Relaxed structures: I-4 ZnAl2Te4(100) on Cmc21 BaMgF4(010)

1 cell of ZnAl2Te4(100) on 3 of BaMgF4(010), with [010] along [001]; the film is strained by +4.1% and −4.0% in the plane and +0.2% along its normal. The learned potential PET-MAD placed the film on the substrate, for up to three pairs of terminations. DFT then relaxed up to 6 Å on each side of the interface, with the rest of the substrate held and the rest of the film rigid, and the same atoms of each slab alone.

The interface (12 Al, 18 Ba, 72 F, 18 Mg, 24 Te and 6 Zn atoms), relaxed in r2SCAN+rVV10:
150
Lattice="0 5.7646 0 -12.3255 0 0 0 0 56" pbc="T T F"
F -10.271 4.315 7.55
F -6.163 4.315 7.55
F -2.054 4.315 7.55
F -10.271 1.431 7.925
F -6.163 1.431 7.925
F -2.054 1.431 7.925
Ba -8.22 2.891 8.414
Ba -4.111 2.891 8.414
Ba -0.003 2.891 8.414
Mg -10.271 5.606 8.991
Mg -6.162 5.606 8.991
Mg -2.054 5.606 8.991
F -8.217 5.572 9.162
F -4.109 5.572 9.162
F 0 5.572 9.162
F -10.272 3.886 10.072
F -6.163 3.886 10.072
F -2.055 3.886 10.072
F -10.271 0.961 10.623
F -6.163 0.961 10.623
F -2.054 0.961 10.623
F -8.216 2.664 11.452
F -4.108 2.664 11.452
F 0.001 2.664 11.452
Mg -10.27 2.69 11.595
Mg -6.161 2.69 11.595
Mg -2.053 2.69 11.595
Ba -8.217 5.752 12.423
Ba -4.109 5.752 12.423
Ba 0 5.752 12.423
F -10.271 4.199 12.781
F -6.163 4.199 12.781
F -2.054 4.199 12.781
F -10.271 1.515 13.149
F -6.163 1.515 13.149
F -2.054 1.515 13.149
F -8.217 4.397 14.671
F -4.109 4.397 14.671
F 0 4.397 14.671
F -8.217 1.317 15.039
F -4.109 1.317 15.039
F 0 1.317 15.039
Ba -10.271 2.869 15.398
Ba -6.163 2.869 15.398
Ba -2.054 2.869 15.398
Mg -8.217 5.569 16.224
Mg -4.109 5.569 16.224
Mg 0 5.569 16.224
F -10.271 5.54 16.348
F -6.163 5.54 16.348
F -2.054 5.54 16.348
F -8.217 3.819 17.154
F -4.109 3.819 17.154
F 0 3.819 17.154
F -8.217 0.937 17.789
F -4.109 0.937 17.789
F 0 0.937 17.789
F -10.271 2.657 18.595
F -6.163 2.657 18.595
F -2.054 2.657 18.595
Mg -8.217 2.687 18.719
Mg -4.109 2.687 18.719
Mg 0 2.687 18.719
Ba -10.271 5.752 19.545
Ba -6.163 5.752 19.545
Ba -2.054 5.752 19.545
F -8.217 4.199 19.903
F -4.109 4.199 19.903
F 0 4.199 19.903
F -8.217 1.515 20.272
F -4.109 1.515 20.272
F 0 1.515 20.272
F -10.271 4.397 21.794
F -6.163 4.397 21.794
F -2.054 4.397 21.794
F -10.271 1.317 22.162
F -6.163 1.317 22.162
F -2.054 1.317 22.162
Ba -8.218 2.861 22.545
Ba 0 2.86 22.547
Ba -4.109 2.859 22.552
Mg -10.268 5.571 23.346
Mg -6.17 5.574 23.347
Mg -2.054 5.575 23.341
F -12.323 5.548 23.492
F -8.218 5.545 23.492
F -4.113 5.546 23.498
F -10.269 3.832 24.309
F -6.17 3.858 24.341
F -2.055 3.861 24.334
F -2.062 1.026 24.847
F -10.262 1.005 24.871
F -6.172 1.016 24.867
F -8.215 2.687 25.798
F -4.116 2.701 25.764
F -0.003 2.689 25.768
Mg -10.275 2.715 25.947
Mg -6.164 2.718 25.968
Mg -2.059 2.718 25.958
Ba -4.109 5.757 26.498
Ba -0.012 5.757 26.502
Ba -8.214 0.006 26.556
F -10.266 4.312 26.988
F -2.065 4.297 27.033
F -6.165 4.295 27.058
F -10.274 1.433 27.398
F -6.143 1.413 27.397
F -2.087 1.408 27.369
Te -8.873 2.698 30.024
Te -12.121 5.726 30.09
Al -10.501 1.298 31.502
Al -7.854 3.774 32.043
Zn -0.742 4.507 32.052
Te -5.735 2.647 33.053
Te -2.849 5.701 33.1
Te -9.072 5.619 33.316
Te -11.811 2.725 33.392
Zn -7.36 1.286 34.719
Al -1.226 1.285 34.707
Al -4.299 4.175 34.705
Te -11.931 5.52 36.135
Te -8.998 2.836 36.151
Te -2.841 2.63 36.278
Te -5.763 5.691 36.303
Al -10.467 1.29 37.716
Al -7.372 4.168 37.726
Zn -1.233 4.166 37.727
Te -5.769 2.638 39.145
Te -2.836 5.718 39.161
Te -11.925 2.809 39.312
Te -9.004 5.513 39.288
Zn -7.395 1.284 40.737
Al -1.21 1.286 40.736
Al -4.304 4.172 40.726
Te -8.998 2.836 42.17
Te -11.931 5.52 42.154
Te -2.841 2.63 42.297
Te -5.763 5.691 42.322
Al -10.45 1.277 43.738
Al -7.381 4.163 43.746
Zn -1.207 4.171 43.738
Te -5.665 2.713 45.084
Te -2.938 5.626 45.091
Te -8.991 5.516 45.348
Te -11.899 2.812 45.386
Zn -6.87 0.883 46.442
Al -1.695 1.688 46.362
Al -4.363 4.199 46.927
Te -2.696 2.805 48.365
Te -5.895 5.529 48.455

The strained slab of I-4 ZnAl2Te4(100) alone (12 Al, 24 Te and 6 Zn atoms), relaxed in r2SCAN+rVV10:
42
Lattice="0 5.7646 0 -12.3255 0 0 0 0 32" pbc="T T F"
Te -12.086 5.691 6.762
Te -8.859 2.638 6.859
Al -10.541 1.244 8.281
Zn -0.712 4.538 8.767
Al -7.876 3.771 8.855
Te -5.745 2.647 9.833
Te -2.835 5.697 9.866
Te -11.832 2.722 10.135
Te -9.103 5.603 10.121
Zn -7.37 1.279 11.493
Al -1.231 1.287 11.477
Al -4.295 4.177 11.474
Te -9.007 2.831 12.922
Te -11.94 5.515 12.906
Te -2.849 2.626 13.049
Te -5.771 5.686 13.074
Al -10.475 1.285 14.487
Al -7.381 4.163 14.497
Zn -1.241 4.162 14.498
Te -5.777 2.633 15.916
Te -2.844 5.713 15.932
Te -11.934 2.804 16.083
Te -9.012 5.508 16.059
Zn -7.404 1.279 17.508
Al -1.218 1.281 17.507
Al -4.312 4.167 17.497
Te -9.007 2.831 18.942
Te -11.94 5.515 18.925
Te -2.849 2.626 19.069
Te -5.771 5.686 19.093
Al -10.458 1.272 20.509
Al -7.389 4.159 20.518
Zn -1.216 4.166 20.509
Te -5.673 2.708 21.855
Te -2.946 5.621 21.862
Te -8.999 5.511 22.119
Te -11.907 2.808 22.157
Al -1.703 1.683 23.133
Zn -6.878 0.879 23.213
Al -4.371 4.195 23.698
Te -2.704 2.8 25.136
Te -5.903 5.524 25.226
